Relaxed structures: In0.625Ga0.375As0.375Sb0.625/In0.625Al0.3125Ga0.0625Sb on In0.375Al0.625Sb(001)

Each layer is strained to the substrate's lattice, and an alloy is one quasirandom cell.

Bulk In0.625Ga0.375As0.375Sb0.625, strained in its (001) plane (6 As, 6 Ga, 10 In and 10 Sb atoms), relaxed in r2SCAN+rVV10:
32
Lattice="8.9095 0 0 0 8.9095 0 0 0 12.198" pbc="T T T"
Ga 4.443 4.303 0.604
Ga 8.907 4.412 0.643
Ga 4.356 0.145 0.712
In 0.109 0.041 0.762
Sb 2.22 4.412 2.099
Sb 6.679 4.399 2.097
Sb 6.58 0.038 2.209
As 2.346 0.052 2.193
In 2.281 6.761 3.683
In 2.175 2.157 3.778
In 6.628 6.637 3.8
In 6.76 2.254 3.894
As 0.047 2.191 5.351
Sb 4.426 2.302 5.427
Sb 0.036 6.718 5.393
Sb 4.409 6.604 5.511
In 0.114 4.323 6.914
In 0.01 0.139 7.024
Ga 4.334 4.404 6.982
In 4.448 0.046 7.065
As 2.334 4.315 8.43
Sb 6.576 4.346 8.413
As 2.233 0.129 8.527
As 6.676 0.146 8.513
In 2.265 6.651 9.781
Ga 2.348 2.242 9.89
In 6.647 6.777 9.875
Ga 6.548 2.162 9.967
Sb 0.016 2.29 11.275
As 4.421 2.193 11.38
Sb 0.029 6.616 11.424
Sb 4.422 6.711 11.549

Bulk In0.625Al0.3125Ga0.0625Sb, strained in its (001) plane (In0.625Al0.3125Ga0.0625Sb), relaxed in r2SCAN+rVV10:
{"group": "Pm", "cell": {"a": 8.91, "b": 8.91, "c": 12.935, "beta": 90.0}, "sites": [["Al", "1a", 0.2525, 0, 0.8165], ["Al", "1a", 0.7461, 0, 0.309], ["Al", "1b", 0.747, 0.5, 0.8157], ["Al", "2c", 0.5037, 0.2463, 0.0587], ["Ga", "1a", 0.7466, 0, 0.8163], ["In", "1a", 0.2545, 0, 0.309], ["In", "1b", 0.2526, 0.5, 0.8161], ["In", "1b", 0.255, 0.5, 0.3088], ["In", "1b", 0.7458, 0.5, 0.3088], ["In", "2c", 0.5039, 0.2461, 0.5659], ["In", "2c", 0.9957, 0.2461, 0.5666], ["In", "2c", 0.9964, 0.2459, 0.0585], ["Sb", "1a", 0.5005, 0, 0.6999], ["Sb", "1a", 0.511, 0, 0.1797], ["Sb", "1a", 0.9897, 0, 0.1919], ["Sb", "1a", 0.9985, 0, 0.7033], ["Sb", "1b", 0.0004, 0.5, 0.1838], ["Sb", "1b", 0.5008, 0.5, 0.1716], ["Sb", "1b", 0.5108, 0.5, 0.6918], ["Sb", "1b", 0.9891, 0.5, 0.6952], ["Sb", "2c", 0.2509, 0.2499, 0.4395], ["Sb", "2c", 0.2595, 0.2393, 0.9393], ["Sb", "2c", 0.7405, 0.2491, 0.9314], ["Sb", "2c", 0.7487, 0.2393, 0.4314]]}

A superlattice of the two layers (8 Al, 8 As, 10 Ga, 30 In and 40 Sb atoms), relaxed in r2SCAN:
96
Lattice="8.9095 0 0 0 8.9095 0 0 0 37.7016" pbc="T T T"
Ga 8.892 4.488 0.614
Ga 4.372 0.003 0.703
Ga 4.454 4.453 0.665
In 0.065 8.878 0.684
Sb 2.195 4.479 2.086
Sb 6.7 4.451 2.117
As 2.313 8.898 2.126
Sb 6.585 8.902 2.208
In 2.173 2.149 3.681
In 2.254 6.775 3.713
In 6.767 2.252 3.842
In 6.652 6.642 3.85
As 0.06 2.187 5.296
Sb 4.417 2.297 5.357
Sb 0.041 6.723 5.437
Sb 4.403 6.602 5.503
In 0.116 4.302 6.893
Ga 4.328 4.384 6.943
In 4.445 0.058 7.023
In 0.015 0.161 7.006
As 2.339 4.311 8.398
Sb 6.569 4.335 8.382
As 2.241 0.135 8.489
As 6.671 0.15 8.473
In 2.277 6.657 9.743
Ga 2.356 2.238 9.844
In 6.647 6.781 9.838
Ga 6.546 2.152 9.933
Sb 0.026 2.282 11.211
As 4.418 2.182 11.332
Sb 0.038 6.625 11.384
Sb 4.424 6.72 11.525
Ga 4.445 4.285 12.734
Ga 0.005 4.399 12.767
In 0.128 0.056 12.92
Ga 4.345 0.162 12.893
Sb 2.228 4.388 14.22
Sb 6.681 4.378 14.2
As 2.336 0.089 14.402
Sb 6.598 0.071 14.355
In 2.283 6.731 15.786
In 6.638 6.629 15.855
In 2.169 2.213 16.007
In 6.784 2.281 16.051
Sb 0.024 6.601 17.459
As 0.022 2.314 17.596
Sb 4.471 2.326 17.624
Sb 4.439 6.587 17.564
In 8.897 0.059 19.028
Al 0.015 4.38 18.991
In 4.486 8.896 19.142
Al 4.455 4.469 19.168
Sb 2.19 4.44 20.575
Sb 6.733 4.518 20.598
Sb 2.204 0.011 20.718
Sb 6.725 8.84 20.788
In 2.217 2.265 22.346
In 6.697 2.275 22.32
In 2.199 6.642 22.314
Al 6.718 6.633 22.259
Sb 4.565 6.664 23.84
Sb 8.802 6.665 23.903
Sb 4.465 2.234 23.999
Sb 8.903 2.232 24.027
In 4.495 4.501 25.614
In 8.871 4.491 25.644
In 4.496 8.854 25.613
In 8.868 8.862 25.644
Sb 2.234 4.554 27.249
Sb 2.233 8.808 27.284
Sb 6.674 4.462 27.361
Sb 6.675 8.892 27.395
In 2.224 2.247 28.848
Al 2.224 6.658 28.849
Al 6.679 2.244 28.854
Ga 6.678 6.657 28.856
Sb 4.461 6.607 30.334
Sb 8.894 6.599 30.341
Sb 4.55 2.303 30.435
Sb 8.807 2.308 30.448
Al 4.492 4.488 31.953
Al 8.857 4.491 31.986
In 4.487 8.877 31.984
In 8.865 8.872 31.992
Sb 2.239 4.471 33.387
Sb 2.225 0 33.601
Sb 6.652 4.562 33.552
Sb 6.67 8.805 33.72
In 2.236 2.302 35.164
In 6.654 2.266 35.206
In 2.258 6.621 35.186
Al 6.637 6.644 35.252
Sb 8.841 6.595 36.742
Sb 0.007 2.317 36.835
Sb 4.427 2.231 36.908
Sb 4.503 6.678 36.883
